Relaxed surfaces of TiVN2 (Fd-3m)

Miller indices refer to the conventional cell with roughly a = 8.4 Å. A slab's termination, or an adsorbate's site, needn't be the most stable one. Unless it was free, the lattice is the bulk crystal's, which may come from another functional.

A (100) slab (32 N, 16 Ti and 16 V atoms), relaxed in r2SCAN with the first 32 atoms held:
64
Lattice="5.9557 0 0 0 5.9557 0 0 0 29.3894" pbc="T T F"
N 4.452 1.509 11.542
N 4.482 4.446 11.542
V 0 0.084 11.551
N 1.504 1.509 11.559
Ti 2.978 2.948 11.551
Ti 0 3.007 11.551
N 1.474 4.446 11.559
V 2.978 5.872 11.551
Ti 1.518 1.489 13.647
V 4.551 1.489 13.647
N 0.02 2.993 13.638
N 2.957 2.963 13.638
Ti 1.459 4.467 13.647
V 4.383 4.467 13.647
N 2.957 0.015 13.655
N 0.02 5.941 13.655
Ti 2.978 0.029 15.743
N 1.504 1.468 15.734
V 0 2.894 15.743
V 2.978 3.062 15.743
N 1.474 4.487 15.734
Ti 0 5.926 15.743
N 4.452 1.468 15.751
N 4.482 4.487 15.751
N 2.998 0.015 17.83
V 1.405 1.489 17.839
Ti 4.437 1.489 17.839
N 2.998 2.963 17.847
N 5.935 2.993 17.847
V 1.573 4.467 17.839
Ti 4.496 4.467 17.839
N 5.935 5.941 17.83
N 1.496 1.465 7.308
N 4.462 1.455 7.331
N 1.482 4.488 7.307
N 4.471 4.498 7.33
Ti 2.959 0.054 7.462
V 5.939 2.926 7.491
V 2.995 3.028 7.49
Ti 0.019 5.898 7.463
N 2.984 0.019 9.424
Ti 4.459 1.504 9.449
Ti 4.473 4.45 9.448
N 5.949 5.935 9.424
V 1.407 1.508 9.468
N 2.988 2.95 9.459
N 5.945 3.003 9.459
V 1.57 4.445 9.467
V 5.934 0.081 19.922
N 4.439 1.499 19.93
Ti 2.992 2.97 19.94
Ti 5.939 2.984 19.941
N 4.492 4.456 19.93
V 2.997 5.874 19.921
N 1.508 1.495 19.966
N 1.468 4.46 19.965
Ti 1.543 1.47 21.928
V 4.517 1.506 21.9
V 4.415 4.45 21.899
Ti 1.431 4.486 21.927
N 2.954 0.007 22.082
N 0.032 2.982 22.059
N 2.944 2.974 22.059
N 0.022 5.949 22.082

A (210) slab (48 N, 24 Ti and 24 V atoms, net moment 0.1 μB), relaxed in r2SCAN with the first 48 atoms held:
96
Lattice="8.4226 0 0 4.2113 9.3822 0 0 0 26.9829" pbc="T T F"
N 4.215 1.842 11.113
Ti 6.338 1.848 11.121
N 8.398 1.844 11.147
N 6.342 6.539 11.14
V 4.271 6.556 11.086
V 2.046 1.812 11.193
Ti 8.402 6.52 11.158
N 10.524 6.511 11.158
V 10.469 8.429 12.027
N 2.102 3.73 12.062
V 4.271 3.685 12.133
N 6.342 3.702 12.08
Ti 8.402 3.721 12.062
N 4.215 8.399 12.106
Ti 6.338 8.393 12.099
N 8.398 8.397 12.073
N 2.102 0.874 13.039
V 4.271 0.92 12.968
N 6.342 0.903 13.021
Ti 8.402 0.884 13.04
N 4.186 5.59 13.029
N 8.427 5.588 12.995
Ti 10.549 5.594 13.002
V 6.257 5.558 13.074
V 2.046 2.793 13.909
Ti 4.19 7.467 13.943
N 6.313 7.476 13.943
N 4.215 2.763 13.988
Ti 6.338 2.757 13.98
N 8.398 2.76 13.954
V 8.482 7.431 14.015
N 10.553 7.448 13.962
V 8.482 4.666 14.849
N 2.131 4.649 14.903
Ti 4.19 4.63 14.921
N 6.313 4.62 14.921
N 4.215 9.334 14.876
Ti 6.338 9.34 14.884
N 8.398 9.336 14.91
V 10.469 9.304 14.956
N 2.131 1.812 15.843
Ti 4.19 1.83 15.825
N 6.313 1.84 15.825
N 4.186 6.506 15.836
V 6.257 6.539 15.79
V 8.482 1.794 15.897
N 8.427 6.509 15.87
Ti 10.549 6.503 15.862
N 8.406 3.861 7.434
N 4.212 3.838 7.518
Ti 2.014 3.874 7.634
V 6.422 3.94 7.726
N 10.527 5.651 8.346
N 6.315 5.769 8.267
Ti 4.222 5.674 8.442
V 8.414 5.646 8.516
N 2.106 2.843 9.229
N 4.201 7.567 9.195
N 6.333 2.789 9.281
Ti 4.265 2.947 9.274
V 8.379 2.977 9.332
N 8.409 7.552 9.252
V 10.508 7.431 9.406
Ti 6.285 7.492 9.359
V 6.305 4.716 10.149
N 4.219 4.686 10.196
N 8.417 4.677 10.246
N 6.337 9.316 10.217
N 10.513 9.352 10.18
Ti 2.111 4.666 10.288
V 4.236 9.273 10.338
Ti 8.454 9.269 10.286
V 4.236 8.46 16.645
N 4.205 3.673 16.736
Ti 6.323 3.685 16.695
Ti 8.454 8.464 16.697
V 2.094 3.635 16.834
N 8.43 3.664 16.786
N 6.337 8.417 16.766
N 10.513 8.381 16.803
Ti 2.074 0.858 17.624
V 6.297 0.92 17.577
N 4.197 0.799 17.73
V 4.168 5.374 17.651
Ti 8.476 5.404 17.709
N 10.545 5.561 17.702
N 8.413 0.783 17.788
N 6.318 5.507 17.754
V 4.203 2.704 18.467
Ti 8.434 2.676 18.541
N 6.316 2.7 18.637
N 2.103 2.582 18.716
V 2.211 4.411 19.256
Ti 6.225 4.477 19.349
N 4.195 4.489 19.549
N 8.423 4.512 19.464
